Relaxed structures: CuPd(110) on TaN(10−11) (ε-TaN structure)

The metal film is strained to fit the substrate, and the learned potential PET-MAD placed it. DFT then relaxed the substrate's upper half and the film's two nearest planes, with the rest of the film rigid.

The strained film alone (28 Cu and 28 Pd atoms), relaxed in r2SCAN+rVV10:
56
Lattice="-2.264 4.6691 0 -15.5754 -4.6691 0 0 0 28.2703" pbc="T T F"
Cu -7.462 -1.671 16.017
Pd -11.173 0.789 15.976
Pd -8.542 0.646 16.146
Cu -9.98 -1.548 16.181
Pd -12.602 -1.419 16.173
Cu -6.031 0.719 16.169
Pd -14.06 -3.685 16.294
Pd -3.53 0.749 16.347
Cu -13.718 0.927 16.274
Pd -7.224 3.029 16.294
Cu -4.679 3.063 16.307
Pd -2.157 3.233 16.342
Cu -15.145 -1.323 16.356
Cu -1 0.906 16.357
Pd -10.728 2.125 18.22
Pd -6.957 -0.441 18.279
Cu -9.638 -0.159 18.3
Cu -12.234 0.122 18.305
Pd -11.133 -2.157 18.37
Cu -13.646 -2.136 18.413
Pd -1.932 -0.279 18.446
Cu -17.288 -0.021 18.44
Cu -8.175 1.849 18.407
Pd -5.567 1.879 18.416
Pd -16.148 -2.363 18.467
Cu -4.459 -0.472 18.462
Pd -14.799 0.173 18.463
Cu -3.071 2.064 18.454
Pd -14.457 -3.314 20.565
Cu -12.071 -2.981 20.565
Pd -9.684 -2.647 20.565
Cu -15.589 -0.98 20.565
Pd -13.203 -0.646 20.565
Cu -10.816 -0.313 20.565
Pd -8.429 0.021 20.565
Cu -6.042 0.354 20.565
Pd -3.656 0.688 20.565
Cu -1.269 1.021 20.565
Cu -9.561 2.355 20.565
Pd -7.174 2.689 20.565
Cu -4.788 3.022 20.565
Pd -2.401 3.356 20.565
Pd -16.217 -2.314 22.662
Cu -13.83 -1.98 22.663
Pd -11.443 -1.647 22.662
Cu -9.056 -1.313 22.663
Pd -6.67 -0.98 22.662
Cu -4.283 -0.646 22.663
Pd -1.896 -0.313 22.662
Cu -17.349 0.021 22.663
Pd -14.962 0.354 22.662
Cu -12.575 0.688 22.663
Pd -10.189 1.021 22.662
Cu -7.802 1.355 22.663
Pd -5.415 1.688 22.662
Cu -3.028 2.022 22.663

The substrate's slab alone (36 N and 36 Ta atoms), relaxed in r2SCAN+rVV10:
72
Lattice="-2.264 4.6691 0 -15.5754 -4.6691 0 0 0 28.2703" pbc="T T F"
N -15.72 -2.95 5.5
N -12.038 1.719 5.5
N -6.091 1.719 5.5
Ta -11.659 -2.812 6.058
Ta -7.976 1.857 6.058
Ta -2.03 1.857 6.058
N -15.56 0.445 6.328
N -9.614 0.445 6.328
N -3.667 0.445 6.328
Ta -14.816 -1.421 6.386
Ta -8.869 -1.421 6.386
Ta -5.187 3.248 6.386
Ta -15.36 -4.6 6.712
Ta -11.678 0.069 6.712
Ta -5.731 0.069 6.712
N -12.992 -1.648 7.314
N -7.045 -1.648 7.314
N -3.363 3.021 7.314
N -13.342 1.048 7.854
N -7.396 1.048 7.854
N -1.449 1.048 7.854
Ta -13.176 -3.505 8.383
Ta -9.494 1.164 8.383
Ta -3.547 1.164 8.383
Ta -16.145 -2.048 8.793
Ta -10.199 -2.048 8.793
N -17.042 -0.227 8.791
N -11.096 -0.227 8.791
N -5.149 -0.227 8.791
Ta -6.516 2.621 8.793
Ta -13.171 -0.623 9.193
Ta -7.224 -0.623 9.193
Ta -3.542 4.046 9.193
N -14.37 -2.333 9.752
N -8.424 -2.334 9.752
N -4.741 2.336 9.752
N -14.773 0.354 10.275
N -8.827 0.354 10.275
N -2.88 0.354 10.275
Ta -14.594 -4.198 10.835
Ta -10.912 0.472 10.835
Ta -4.966 0.472 10.835
Ta -11.634 -2.745 11.234
N -12.509 -0.912 11.237
N -6.562 -0.912 11.237
Ta -7.951 1.924 11.234
Ta -2.005 1.924 11.234
N -2.88 3.757 11.237
Ta -14.593 -1.308 11.644
Ta -8.646 -1.309 11.644
Ta -4.964 3.361 11.644
N -15.8 -3.028 12.174
N -12.117 1.641 12.174
N -6.171 1.641 12.174
N -16.164 -0.305 12.714
N -10.218 -0.305 12.714
N -4.272 -0.305 12.714
Ta -12.379 -0.274 13.316
Ta -6.433 -0.274 13.316
Ta -2.751 4.395 13.316
Ta -12.95 -3.401 13.642
Ta -9.267 1.268 13.642
Ta -3.321 1.268 13.642
N -13.953 -1.66 13.7
N -8.007 -1.66 13.7
N -4.324 3.009 13.7
Ta -16.076 -2.072 13.97
Ta -10.129 -2.072 13.97
Ta -6.447 2.597 13.97
N -13.452 1.032 14.527
N -7.506 1.032 14.527
N -1.56 1.032 14.527

The strained film alone (28 Cu and 28 Pd atoms), relaxed in r2SCAN+rVV10:
56
Lattice="-2.264 4.6691 0 -15.5754 -4.6691 0 0 0 28.2703" pbc="T T F"
Cu -15.3 -3.222 16.716
Pd -12.913 -2.888 16.713
Cu -10.526 -2.555 16.716
Pd -8.14 -2.221 16.713
Pd -16.432 -0.887 16.713
Cu -14.045 -0.554 16.716
Pd -11.658 -0.22 16.713
Cu -9.272 0.113 16.716
Pd -6.885 0.447 16.713
Cu -4.498 0.78 16.716
Pd -2.111 1.114 16.713
Cu -8.017 2.781 16.716
Pd -5.63 3.115 16.713
Cu -3.243 3.449 16.716
Pd -14.672 -1.887 18.828
Cu -12.286 -1.554 18.815
Pd -9.899 -1.22 18.828
Cu -7.512 -0.887 18.815
Pd -5.125 -0.553 18.828
Cu -2.739 -0.22 18.815
Pd -0.352 0.114 18.828
Cu -15.804 0.447 18.815
Pd -13.418 0.781 18.828
Cu -11.031 1.114 18.815
Pd -8.644 1.448 18.828
Cu -6.257 1.781 18.815
Pd -3.87 2.115 18.828
Cu -1.484 2.448 18.815
Cu -15.298 -3.221 20.953
Pd -12.912 -2.887 20.953
Cu -10.525 -2.554 20.953
Pd -8.138 -2.22 20.953
Pd -16.43 -0.886 20.953
Cu -14.043 -0.553 20.953
Pd -11.657 -0.219 20.953
Cu -9.27 0.114 20.953
Pd -6.883 0.448 20.953
Cu -4.496 0.781 20.953
Pd -2.11 1.115 20.953
Cu -8.015 2.782 20.953
Pd -5.628 3.116 20.953
Cu -3.242 3.449 20.953
Pd -14.671 -1.887 23.051
Cu -12.284 -1.553 23.051
Pd -9.897 -1.22 23.051
Cu -7.511 -0.886 23.051
Pd -5.124 -0.553 23.051
Cu -2.737 -0.219 23.051
Pd -0.35 0.114 23.051
Cu -15.803 0.448 23.051
Pd -13.416 0.781 23.051
Cu -11.029 1.115 23.051
Pd -8.643 1.448 23.051
Cu -6.256 1.782 23.051
Pd -3.869 2.115 23.051
Cu -1.482 2.449 23.051
